Relaxed structures from a DFT study of these cases:
- a Si dangling bond (backed by two O and one Si) with added H near the interface of SiO2 on Si(111)
- a Si dangling bond (backed by two O and one Si) near the interface of SiO2 on Si(111)

They can include metastable forms and reference structures, such as a clean host or a free molecule. Learned potentials proposed many of the starting structures, and made any amorphous part.

A periodic cell (H7O85Si182, charge +1), relaxed in r2SCAN:
274
Lattice="11.5491 0 0 0 13.3358 0 -0.2515 0.7446 30.4363" pbc="T T T"
Si 9.537 3.625 0.541
Si 7.611 0.202 0.627
Si 9.588 10.266 0.645
Si 11.436 0.287 0.671
Si 1.952 3.452 0.717
Si 0.026 6.9 0.715
Si 3.747 6.93 0.717
Si 1.851 10.278 0.691
Si 5.611 10.341 0.66
Si 3.778 0.391 0.755
Si 5.67 3.599 0.793
Si 7.611 6.852 0.824
Si 7.591 9.169 1.318
Si 7.641 2.463 1.37
Si 11.454 2.511 1.42
Si 1.847 12.522 1.407
Si 1.89 5.715 1.468
Si 9.605 5.808 1.464
Si 11.49 9.139 1.46
Si 3.757 9.157 1.479
Si 5.672 12.527 1.482
Si 9.541 12.475 1.456
Si 5.654 5.816 1.557
Si 3.816 2.501 1.728
Si 7.62 9.16 3.723
Si 7.643 2.471 3.762
Si 11.47 2.494 3.798
Si 1.871 5.772 3.83
Si 9.583 5.803 3.819
Si 11.478 9.146 3.812
Si 3.788 9.161 3.823
Si 1.848 12.499 3.784
Si 5.691 12.502 3.836
Si 9.547 12.482 3.811
Si 5.682 5.82 3.888
Si 3.79 2.486 4.019
Si 1.823 1.362 4.637
Si 9.551 1.371 4.591
Si 7.637 4.696 4.576
Si 11.484 4.695 4.631
Si 1.864 8.024 4.556
Si 9.536 8.042 4.57
Si 5.716 8.059 4.603
Si 3.761 11.386 4.608
Si 7.619 11.363 4.579
Si 11.477 11.375 4.586
Si 5.741 1.368 4.654
Si 3.777 4.718 4.706
Si 7.631 4.7 6.939
Si 1.901 8.054 6.902
Si 9.548 8.052 6.948
Si 7.629 11.363 6.943
Si 11.476 11.376 6.946
Si 1.833 1.354 6.996
Si 5.727 1.36 6.998
Si 9.553 1.368 6.956
Si -0.058 4.695 6.984
Si 3.782 4.71 7.033
Si 5.724 8.057 6.963
Si 3.776 11.383 6.971
Si 9.543 3.596 7.739
Si 7.633 6.918 7.749
Si -0.027 6.956 7.659
Si 1.844 10.26 7.731
Si 9.554 10.268 7.747
Si 7.64 0.238 7.76
Si 11.455 0.247 7.776
Si 3.78 0.264 7.775
Si 1.852 3.581 7.774
Si 5.721 3.589 7.755
Si 3.795 6.94 7.754
Si 5.704 10.272 7.76
Si 0.237 7.105 9.989
Si 3.776 0.259 10.143
Si 9.508 3.503 10.089
Si 1.837 3.57 10.118
Si 5.713 3.58 10.099
Si 3.784 6.938 10.104
Si 7.539 6.949 10.118
Si 1.852 10.261 10.089
Si 5.699 10.261 10.119
Si 9.542 10.263 10.114
Si 7.614 13.538 10.111
Si 11.443 13.57 10.136
H 10.442 6.289 10.198
Si 7.598 2.409 10.9
Si 3.786 2.502 10.897
Si 11.451 2.466 10.903
Si 1.911 5.777 10.936
Si 5.654 5.783 10.925
Si 3.765 9.152 10.888
Si 7.626 9.166 10.932
Si 1.837 12.468 10.889
Si 5.692 12.465 10.942
Si 9.25 5.64 11.016
Si -0.082 9.203 10.967
Si 9.519 12.467 10.97
Si 7.654 2.441 13.247
Si -0.088 2.465 13.244
Si 3.81 2.532 13.245
Si 3.761 9.15 13.228
Si 1.828 12.435 13.236
Si 1.878 5.814 13.298
Si 5.676 5.792 13.285
Si 9.585 5.826 13.307
Si -0.095 9.127 13.345
Si 7.628 9.168 13.293
Si 5.702 12.476 13.31
Si 9.496 12.474 13.346
Si 1.883 1.358 13.859
Si 5.705 1.391 14.038
Si -0.044 4.678 14.041
Si 7.643 4.675 13.955
Si 5.688 8.038 13.967
Si 3.762 11.352 14.041
Si 9.564 1.372 14.136
Si 1.87 8.033 14.073
Si 9.502 8.026 14.149
Si 11.426 11.37 14.084
Si 3.765 4.713 14.206
Si 7.582 11.351 14.214
Si 1.922 1.337 16.142
Si 7.688 4.648 16.268
Si 5.686 8.038 16.284
Si 5.705 1.402 16.38
Si -0.023 4.709 16.39
Si 1.878 8.032 16.427
Si 3.734 11.337 16.387
Si 11.37 11.356 16.442
Si 9.598 1.398 16.53
Si 9.474 7.938 16.544
Si 7.544 11.326 16.641
Si 3.767 4.726 16.654
Si 1.762 10.271 17.116
Si 0.062 13.614 17.085
Si 3.789 13.575 17.05
Si 1.808 3.443 17.169
Si 5.794 3.628 17.175
Si 7.442 6.783 17.172
Si -0.043 6.923 17.187
Si 7.598 13.641 17.195
Si 9.614 3.67 17.256
Si 3.847 7.044 17.33
Si 5.549 10.151 17.299
Si 9.49 10.154 17.328
H 3.74 13.609 18.53
O 1.51 2.992 18.741
O 6.912 6.458 18.721
O 1.645 10.311 18.745
O 0.539 13.783 18.662
O 7.407 0.546 18.815
O 6.151 3.861 18.776
O 9.732 3.908 18.891
O 4.127 7.436 18.93
O 5.227 9.846 18.907
O 9.57 9.92 18.969
Si 0.155 6.827 19.523
Si 1.187 1.63 19.567
Si 6.561 5.163 19.667
H 1.194 5.841 19.898
Si 4.525 8.722 19.879
O 10.233 6.287 20.042
O 7.982 11.662 20.035
O 0.585 8.293 20.122
Si 9.521 4.826 20.228
Si 1.601 9.567 20.173
Si 8.024 13.268 20.165
O 2.534 1.093 20.273
Si 8.901 10.376 20.374
O 9.534 13.79 20.352
O 7.927 4.894 20.483
O 3.127 9.185 20.544
O 0.114 1.916 20.73
O 5.299 5.371 20.667
O 7.978 9.24 21.048
O 5.525 8.485 21.148
O 1.101 10.656 21.242
O 10.034 10.748 21.44
O 7.195 13.738 21.431
Si 10.625 0.904 21.451
O 4.774 1.388 21.53
O 10.163 4.179 21.538
Si 3.176 1.465 21.702
Si -0.134 11.306 22.038
O -0.155 12.918 21.959
O 2.727 2.963 22.134
Si 6.705 9.172 22.051
Si 5.178 5.522 22.277
Si 6.027 0.874 22.399
O 1.364 6.818 22.59
O 6.302 10.651 22.576
O 9.992 1.796 22.653
O 6.626 6.118 22.66
O 3.922 6.451 22.738
O 2.658 13.773 22.85
Si 10.439 3.351 22.886
H 0.581 7.218 22.974
O 5.112 4.116 23.074
O 0.433 3.397 23.264
O 5.553 12.999 23.328
O 6.616 2.023 23.35
Si 2.002 3.385 23.531
O 7.09 8.427 23.457
Si 2.542 6.347 23.604
O -0.02 10.849 23.568
Si 6.032 11.572 23.876
Si 7.013 6.906 24.002
Si 5.999 3.279 24.131
O 9.707 4.039 24.134
O 2.447 4.813 24.073
Si 2.281 0.705 24.413
O 8.415 6.347 24.62
O 2.378 2.295 24.664
O 0.755 13.613 24.673
O 7.225 4.073 24.786
O 4.82 11.031 24.79
O 7.338 11.748 24.833
O 2.294 10.869 24.931
H 9.865 13.073 24.855
O 5.782 6.617 25.04
O 2.378 7.163 25.003
Si 0.711 10.585 24.973
Si 8.64 4.783 25.058
O 0.566 9.024 25.304
O 5.042 2.834 25.353
O 3.311 13.234 25.361
Si 3.545 11.645 25.572
Si 11.108 13.068 25.622
Si 1.472 7.942 26.089
O 0.024 11.564 26.062
Si 7.542 11.974 26.427
O 9.074 4.675 26.612
Si 5.728 6.267 26.626
O 7.517 13.541 26.817
Si 5.093 3.247 26.915
O 8.945 11.295 26.876
O 10.926 13.988 26.927
O 5.801 4.705 27.021
O 0.353 7.123 26.955
O 7.035 7.038 27.141
O 2.475 8.604 27.18
O 6.369 11.242 27.234
O 3.759 11.417 27.164
O 4.359 6.796 27.267
O 3.629 3.317 27.57
O 5.914 2.125 27.727
O 8.482 2.419 27.794
O 10.93 3.172 27.791
O 10.637 9.371 27.786
Si 7.305 1.348 27.94
O 1.555 1.77 27.9
Si 9.412 3.723 27.877
Si -0.046 1.673 28.02
Si 3.759 8.082 28.016
Si 5.025 10.826 27.985
O 9.47 7.05 28.079
Si 10.911 7.782 28.061
O 4.9 9.218 28.053
Si 9.316 10.275 28.072
Si 7.971 7.628 28.279
O 8.075 9.241 28.254
Si 2.682 2.631 28.67
O 9.212 4.444 29.321
O 9.48 11.12 29.439
O 7.327 14.054 29.429
O 11.073 1.093 29.468
O 0.016 7.606 29.523
O 3.356 7.67 29.516
O 5.088 11.378 29.495
O 3.51 1.574 29.594
O 1.98 3.808 29.562
H 1.61 10.978 29.635
H 5.252 4.364 29.749
O 7.276 7.209 29.662

A periodic cell (H7O85Si182, net moment 1 μB), relaxed in r2SCAN:
274
Lattice="11.5491 0 0 0 13.3358 0 -0.2515 0.7446 30.4363" pbc="T T T"
Si 7.594 0.208 0.638
Si 9.521 3.631 0.551
Si 11.419 0.291 0.681
Si 1.937 3.459 0.724
Si 0.013 6.906 0.725
Si 3.731 6.937 0.725
Si 1.823 10.289 0.689
Si 5.589 10.344 0.677
Si 9.569 10.269 0.657
Si 3.762 0.397 0.766
Si 5.653 3.605 0.802
Si 7.596 6.859 0.832
Si 7.571 9.175 1.33
Si 7.625 2.47 1.382
Si 11.438 2.517 1.426
Si 1.829 12.529 1.418
Si 1.876 5.723 1.479
Si 9.589 5.814 1.472
Si 11.471 9.145 1.473
Si 3.722 9.166 1.483
Si 5.654 12.533 1.494
Si 9.523 12.48 1.468
Si 5.638 5.823 1.566
Si 3.799 2.507 1.739
Si 7.594 9.17 3.733
Si 7.627 2.481 3.775
Si 11.453 2.503 3.806
Si 1.854 5.782 3.842
Si 9.567 5.812 3.829
Si 3.738 9.171 3.826
Si 11.455 9.151 3.825
Si 1.827 12.509 3.795
Si 5.671 12.509 3.848
Si 9.529 12.489 3.822
Si 5.664 5.831 3.898
Si 3.773 2.497 4.03
Si 1.805 1.372 4.648
Si 9.537 1.379 4.602
Si 7.622 4.706 4.59
Si 11.47 4.703 4.639
Si 1.827 8.025 4.597
Si 5.671 8.08 4.585
Si 9.511 8.052 4.58
Si 3.739 11.394 4.617
Si 7.6 11.372 4.591
Si 11.459 11.381 4.598
Si 5.725 1.376 4.665
Si 3.76 4.728 4.718
Si 5.664 8.082 6.936
Si 1.819 1.365 7.008
Si 5.715 1.368 7.011
Si 9.543 1.377 6.968
Si 3.766 4.721 7.045
Si 7.624 4.707 6.954
Si 11.479 4.706 6.988
Si 1.835 8.034 6.954
Si 9.529 8.054 6.955
Si 3.752 11.388 6.981
Si 7.613 11.373 6.955
Si 11.461 11.378 6.959
Si 9.547 3.603 7.748
Si 11.457 6.934 7.744
Si 7.574 6.954 7.683
Si 1.825 10.253 7.747
Si 7.632 0.25 7.769
Si 11.445 0.249 7.786
Si 3.765 0.271 7.781
Si 1.84 3.591 7.788
Si 5.711 3.6 7.761
Si 3.764 6.95 7.771
Si 5.684 10.287 7.761
Si 9.538 10.271 7.756
Si 7.274 7.132 9.986
Si 3.768 0.278 10.149
Si 9.594 3.521 10.097
Si 1.854 3.592 10.133
Si 5.741 3.589 10.104
Si 3.771 6.94 10.121
Si 0.006 6.955 10.102
Si 1.833 10.237 10.104
Si 5.674 10.312 10.123
Si 9.555 10.265 10.124
Si 11.462 13.546 10.147
Si 7.634 13.581 10.122
H 8.599 6.379 10.518
Si -0.053 2.437 10.901
Si 3.803 2.519 10.894
Si 7.652 2.461 10.899
Si 1.878 5.808 10.918
Si 5.634 5.787 10.928
Si 3.768 9.156 10.887
Si 7.596 9.239 10.925
Si 1.851 12.444 10.891
Si 5.699 12.516 10.936
Si 9.924 5.622 11.037
Si -0.091 9.146 10.954
Si 9.527 12.468 10.967
Si 7.681 2.449 13.246
Si -0.062 2.468 13.247
Si 3.83 2.537 13.243
Si 3.771 9.151 13.226
Si 1.844 12.434 13.238
Si 1.899 5.809 13.286
Si 5.71 5.795 13.286
Si 9.639 5.801 13.323
Si -0.082 9.127 13.331
Si 7.646 9.159 13.288
Si 5.716 12.482 13.305
Si 9.513 12.474 13.343
Si 1.906 1.357 13.861
Si 7.683 4.682 13.943
Si 5.729 1.397 14.03
Si 5.702 8.041 13.96
Si 3.779 11.352 14.038
Si 9.589 1.373 14.132
Si -0.003 4.671 14.081
Si 1.882 8.028 14.066
Si 9.529 8.011 14.137
Si -0.108 11.365 14.078
Si 3.792 4.721 14.197
Si 7.598 11.346 14.2
Si 1.947 1.338 16.146
Si 7.719 4.651 16.259
Si 5.707 8.037 16.277
Si 5.731 1.406 16.373
Si 0.019 4.697 16.423
Si 1.898 8.032 16.421
Si 3.753 11.338 16.386
Si 11.389 11.356 16.437
Si 9.621 1.399 16.526
Si 9.493 7.939 16.534
Si 3.797 4.725 16.646
Si 7.562 11.326 16.628
Si 3.817 13.577 17.049
Si 1.779 10.27 17.113
Si 0.083 13.614 17.083
Si 1.847 3.438 17.188
Si 5.826 3.633 17.168
Si 7.465 6.784 17.166
Si -0.022 6.925 17.186
Si 7.621 13.641 17.187
Si 9.638 3.669 17.26
Si 3.867 7.043 17.322
Si 5.569 10.149 17.292
Si 9.506 10.154 17.32
H 3.776 13.614 18.53
O 6.932 6.465 18.721
O 1.657 10.312 18.746
O 0.552 13.78 18.667
O 7.426 0.539 18.811
O 1.569 2.977 18.765
O 6.173 3.864 18.776
O 9.74 3.902 18.901
O 4.145 7.435 18.927
O 5.252 9.845 18.906
O 9.571 9.925 18.967
Si 0.173 6.83 19.517
Si 1.21 1.617 19.573
Si 6.578 5.169 19.661
H 1.211 5.845 19.899
Si 4.543 8.721 19.87
O 10.254 6.285 20.048
O 0.603 8.292 20.134
O 7.99 11.665 20.061
Si 9.534 4.828 20.228
Si 1.62 9.566 20.171
Si 8.036 13.272 20.165
O 2.541 1.058 20.297
Si 8.913 10.377 20.375
O 9.546 13.791 20.358
O 7.941 4.906 20.489
O 3.147 9.187 20.541
O 0.133 1.916 20.733
O 5.314 5.374 20.664
O 5.539 8.483 21.148
O 7.995 9.243 21.061
O 1.125 10.653 21.249
Si 10.643 0.904 21.45
O 10.056 10.742 21.434
O 7.205 13.759 21.427
O 4.779 1.393 21.547
O 10.168 4.179 21.545
Si 3.181 1.452 21.717
Si -0.115 11.303 22.034
O -0.137 12.916 21.957
O 2.723 2.95 22.147
Si 6.715 9.17 22.053
Si 5.187 5.52 22.273
Si 6.04 0.878 22.403
O 1.371 6.796 22.591
O 6.306 10.646 22.585
O 10.013 1.792 22.658
O 6.632 6.114 22.668
O 3.931 6.448 22.742
Si 10.444 3.352 22.89
O 2.672 13.765 22.873
H 0.587 7.202 22.966
O 5.119 4.112 23.067
O 0.435 3.416 23.282
O 5.569 12.998 23.328
O 6.625 2.022 23.365
Si 2.004 3.383 23.541
O 7.095 8.425 23.462
Si 2.551 6.34 23.608
O -0.012 10.851 23.568
Si 6.037 11.57 23.881
Si 7.015 6.905 24.008
Si 5.997 3.281 24.134
O 9.697 4.028 24.137
O 2.467 4.807 24.082
Si 2.283 0.703 24.43
O 8.418 6.345 24.625
O 2.371 2.294 24.679
O 0.757 13.61 24.684
O 7.218 4.078 24.797
O 4.82 11.038 24.795
O 7.339 11.744 24.844
O 2.296 10.875 24.937
H 9.866 13.072 24.857
O 5.784 6.618 25.046
O 2.376 7.159 25.004
Si 0.713 10.587 24.974
Si 8.638 4.781 25.064
O 0.571 9.024 25.304
O 5.032 2.839 25.351
O 3.311 13.237 25.383
Si 3.546 11.647 25.583
Si 11.106 13.066 25.629
Si 1.473 7.942 26.092
O 0.021 11.56 26.065
Si 7.539 11.976 26.438
O 9.075 4.677 26.617
Si 5.726 6.264 26.632
O 7.511 13.544 26.823
Si 5.078 3.245 26.917
O 8.944 11.301 26.885
O 10.919 13.987 26.932
O 5.79 4.7 27.025
O 0.351 7.128 26.96
O 7.038 7.025 27.148
O 2.478 8.604 27.178
O 6.365 11.247 27.246
O 3.757 11.411 27.172
O 4.357 6.796 27.272
O 3.614 3.315 27.57
O 5.896 2.118 27.723
O 8.462 2.426 27.791
O 10.915 3.169 27.8
O 10.633 9.375 27.789
Si 7.292 1.351 27.947
O 1.542 1.773 27.909
Si 9.399 3.724 27.887
Si -0.058 1.67 28.031
Si 3.758 8.082 28.022
Si 5.023 10.824 27.998
O 9.468 7.052 28.086
Si 10.909 7.786 28.069
O 4.903 9.215 28.054
Si 9.311 10.276 28.08
O 8.069 9.239 28.242
Si 7.968 7.627 28.286
Si 2.67 2.635 28.679
O 9.195 4.447 29.326
O 7.314 0.726 29.435
O 9.466 11.116 29.448
O 11.056 1.086 29.474
O 0.012 7.613 29.53
O 3.35 7.674 29.519
O 5.075 11.375 29.505
O 3.499 1.58 29.601
O 1.969 3.816 29.565
H 1.57 10.998 29.632
O 7.267 7.219 29.666
H 5.236 4.366 29.757

A periodic cell (H7O85Si182, charge -1), relaxed in r2SCAN:
274
Lattice="11.5491 0 0 0 13.3358 0 -0.2515 0.7446 30.4363" pbc="T T T"
Si 7.603 0.199 0.645
Si 9.531 3.624 0.558
Si 11.429 0.277 0.681
Si 1.946 3.453 0.732
Si 0.024 6.899 0.729
Si 3.745 6.933 0.734
Si 1.847 10.274 0.703
Si 5.593 10.335 0.684
Si 9.578 10.258 0.663
Si 3.771 0.389 0.774
Si 5.663 3.598 0.809
Si 7.607 6.852 0.838
Si 7.575 9.168 1.333
Si 7.636 2.461 1.389
Si 11.448 2.5 1.425
Si 1.84 12.518 1.427
Si 1.89 5.72 1.484
Si 9.601 5.807 1.481
Si 11.486 9.138 1.477
Si 3.741 9.153 1.519
Si 5.663 12.523 1.503
Si 9.533 12.468 1.472
Si 5.65 5.816 1.575
Si 3.808 2.5 1.746
Si 7.596 9.157 3.736
Si 7.639 2.47 3.782
Si 11.462 2.484 3.802
Si 1.87 5.785 3.847
Si 9.582 5.804 3.839
Si 11.479 9.137 3.829
Si 1.841 12.494 3.806
Si 9.54 12.475 3.827
Si 5.678 5.82 3.908
Si 3.748 9.14 3.868
Si 5.678 12.496 3.859
Si 3.784 2.489 4.037
Si 9.546 1.362 4.608
Si 7.634 4.695 4.598
Si 11.494 4.683 4.623
Si 5.693 8.058 4.631
Si 9.521 8.058 4.566
Si 3.749 11.373 4.634
Si 7.609 11.359 4.598
Si 11.47 11.367 4.606
Si 1.817 1.359 4.654
Si 5.734 1.366 4.672
Si 3.77 4.721 4.727
Si 1.832 8.012 4.655
Si 9.496 8.085 6.923
Si 1.836 1.35 7.016
Si 5.719 1.368 7.017
Si 9.539 1.364 6.974
Si -0.04 4.646 6.956
Si 7.654 4.71 6.96
Si 1.707 7.957 7.019
Si 5.681 8.027 6.991
Si 3.751 11.359 6.999
Si 7.611 11.359 6.966
Si 11.482 11.371 6.968
Si 3.785 4.726 7.056
Si 9.564 3.593 7.746
Si 1.826 10.202 7.737
Si 3.778 0.249 7.78
Si 7.629 0.234 7.766
Si 11.451 0.244 7.779
Si 1.868 3.576 7.779
Si 5.732 3.604 7.757
Si 7.62 6.934 7.76
Si 3.721 6.962 7.761
Si 5.689 10.253 7.763
Si 9.548 10.279 7.75
Si 11.198 6.776 7.867
H 9.832 5.976 8.465
Si 3.787 0.271 10.15
Si 1.857 3.598 10.132
Si 5.746 3.603 10.106
Si 9.567 3.606 10.094
Si 3.798 6.931 10.11
Si 7.644 6.937 10.128
Si 1.841 10.25 10.096
Si 5.708 10.267 10.125
Si 9.565 10.259 10.127
Si 7.638 13.577 10.12
Si 11.459 13.582 10.141
Si -0.019 6.95 10.185
Si -0.084 2.481 10.889
Si 3.81 2.522 10.887
Si 7.663 2.467 10.884
Si 1.896 5.819 10.934
Si 5.712 5.818 10.908
Si 9.587 5.835 10.865
Si 3.77 9.153 10.877
Si 7.637 9.161 10.917
Si 1.848 12.463 10.88
Si 5.713 12.481 10.931
Si -0.065 9.158 10.963
Si 9.534 12.471 10.957
Si -0.071 2.487 13.234
Si 3.827 2.541 13.238
Si 7.672 2.464 13.235
Si 9.584 5.827 13.221
Si 3.771 9.152 13.22
Si 1.838 12.445 13.23
Si 1.894 5.808 13.291
Si 5.699 5.794 13.273
Si -0.092 9.139 13.336
Si 7.65 9.167 13.282
Si 5.715 12.483 13.3
Si 9.512 12.486 13.337
Si 1.895 1.37 13.852
Si 7.674 4.696 13.945
Si 5.726 1.401 14.022
Si -0.053 4.706 14.028
Si 5.704 8.043 13.955
Si 3.774 11.356 14.029
Si 9.58 1.387 14.119
Si 1.874 8.033 14.06
Si 9.519 8.005 14.132
Si -0.112 11.376 14.082
Si 3.784 4.724 14.199
Si 7.598 11.353 14.195
Si 1.937 1.347 16.137
Si 7.7 4.657 16.259
Si 5.699 8.042 16.274
Si 5.723 1.412 16.367
Si -0.012 4.713 16.377
Si 1.891 8.039 16.417
Si 3.747 11.344 16.378
Si 11.383 11.367 16.439
Si 9.612 1.409 16.515
Si 9.482 7.947 16.527
Si 3.785 4.73 16.646
Si 7.556 11.333 16.624
Si 3.808 13.584 17.041
Si 1.774 10.277 17.109
Si 0.074 13.624 17.08
Si 1.82 3.456 17.163
Si 5.812 3.637 17.172
Si 9.623 3.68 17.248
Si 7.455 6.791 17.166
Si -0.035 6.93 17.175
Si 7.615 13.648 17.181
Si 3.859 7.049 17.319
Si 5.562 10.155 17.288
Si 9.5 10.161 17.317
H 3.766 13.615 18.521
O 0.542 0.459 18.667
O 1.524 3.006 18.746
O 6.923 6.469 18.726
O 1.66 10.318 18.746
O 7.427 0.545 18.81
O 6.162 3.864 18.783
O 9.74 3.91 18.893
O 4.139 7.439 18.929
O 5.246 9.852 18.907
O 9.569 9.936 18.969
Si 0.168 6.831 19.502
Si 1.198 1.642 19.559
Si 6.573 5.17 19.659
H 1.206 5.846 19.888
Si 4.54 8.726 19.867
O 10.253 6.289 20.052
O 0.602 8.291 20.126
O 7.985 11.672 20.072
Si 9.53 4.832 20.221
Si 1.618 9.566 20.165
Si 8.035 13.279 20.163
O 2.543 1.103 20.277
Si 8.91 10.382 20.374
O 9.545 13.795 20.363
O 7.937 4.907 20.488
O 3.144 9.189 20.546
O 0.134 1.923 20.739
O 5.313 5.376 20.67
O 5.536 8.488 21.149
O 7.993 9.245 21.061
O 1.12 10.65 21.248
O 10.05 10.745 21.44
O 7.203 13.77 21.425
Si 10.645 0.907 21.45
O 4.777 1.405 21.546
O 10.161 4.177 21.539
Si 3.178 1.475 21.704
Si -0.118 11.303 22.032
O -0.137 12.917 21.956
O 2.726 2.971 22.147
Si 6.713 9.171 22.052
Si 5.19 5.522 22.276
Si 6.036 0.884 22.4
O 1.379 6.802 22.594
O 6.31 10.647 22.588
O 10.02 1.793 22.663
O 6.636 6.113 22.672
O 3.936 6.451 22.749
Si 10.443 3.356 22.886
O 2.663 13.781 22.854
H 0.592 7.207 22.964
O 5.12 4.116 23.074
O 0.434 3.432 23.277
O 5.566 12.999 23.321
O 6.621 2.023 23.368
Si 2.002 3.394 23.541
O 7.094 8.425 23.462
Si 2.556 6.346 23.614
O -0.011 10.853 23.567
Si 6.04 11.575 23.88
Si 7.016 6.906 24.012
Si 5.997 3.282 24.14
O 9.696 4.032 24.134
O 2.467 4.813 24.092
Si 2.28 0.708 24.415
O 8.418 6.345 24.631
O 2.365 2.297 24.672
O 0.756 13.607 24.672
O 7.22 4.075 24.803
O 4.822 11.041 24.792
O 7.338 11.752 24.846
O 2.299 10.875 24.935
H 9.867 13.07 24.856
O 5.784 6.62 25.049
O 2.382 7.168 25.007
Si 0.716 10.588 24.973
Si 8.64 4.78 25.068
O 0.573 9.026 25.303
O 5.031 2.838 25.355
O 3.312 13.24 25.363
Si 3.548 11.652 25.579
Si 11.108 13.068 25.625
Si 1.474 7.945 26.096
O 0.025 11.563 26.063
Si 7.543 11.981 26.441
O 9.083 4.671 26.618
Si 5.724 6.265 26.636
O 7.523 13.549 26.823
Si 5.08 3.243 26.922
O 8.945 11.299 26.884
O 10.926 13.992 26.924
O 5.787 4.7 27.025
O 0.351 7.128 26.956
O 7.038 7.021 27.15
O 2.477 8.607 27.184
O 6.364 11.26 27.25
O 3.759 11.424 27.168
O 4.355 6.798 27.271
O 3.617 3.307 27.574
O 5.905 2.117 27.722
O 8.469 2.427 27.797
O 10.922 3.164 27.803
O 10.633 9.372 27.785
O 1.55 1.768 27.909
Si 9.408 3.724 27.894
Si 7.3 1.35 27.954
Si -0.05 1.666 28.035
Si 3.762 8.087 28.025
O 4.906 9.221 28.029
Si 5.022 10.83 27.999
O 9.47 7.05 28.079
Si 10.91 7.784 28.071
Si 9.312 10.273 28.081
O 8.069 9.236 28.232
Si 7.971 7.624 28.288
Si 2.676 2.627 28.688
O 9.205 4.449 29.329
O 7.319 0.72 29.437
O 9.466 11.109 29.448
O 11.064 1.069 29.469
O 0.015 7.607 29.527
O 3.367 7.688 29.523
O 5.065 11.365 29.509
O 3.506 1.569 29.604
O 1.976 3.809 29.568
H 1.616 10.978 29.646
O 7.274 7.217 29.668
H 5.247 4.358 29.763
